Relaxed structures: PtAl with Pd on 4 of 12 Pt sites and Ga on 5 of 12 Al sites

The cell and atoms relaxed within their starting symmetry. The learned potential PET-MAD chose the sites of any additives.

The crystal (Al7Ga5Pd4Pt8), relaxed in r2SCAN:
24
Lattice="6.9068 -0.0055 0.0017 -3.4581 6.0024 0.0075 0.0021 0.0118 8.4555" pbc="T T T"
Al 2.813 2.374 0.41
Al -1.739 4.236 0.432
Al 2.395 5.375 0.43
Pd 0.009 5.982 1.271
Al -0.016 1.988 1.509
Pt 4.444 2.572 2.377
Pd 1.717 3.823 2.375
Pt -2.752 5.59 2.371
Ga 5.205 0.258 3.266
Ga 2.334 1.384 3.254
Ga -0.646 4.357 3.262
Pt -0.008 2.01 4.146
Ga 3.449 4.009 4.305
Pd 4.132 1.614 5.225
Pt 1.023 4.624 5.23
Pd -1.727 5.832 5.236
Al 6.25 0.395 6.094
Al 1.706 2.269 6.094
Al -1.06 3.369 6.108
Pt 3.471 4.013 6.888
Ga 3.462 0.01 7.146
Pt 1.068 0.62 8.031
Pt 5.186 1.782 8.038
Pt 0.691 3.618 8.079
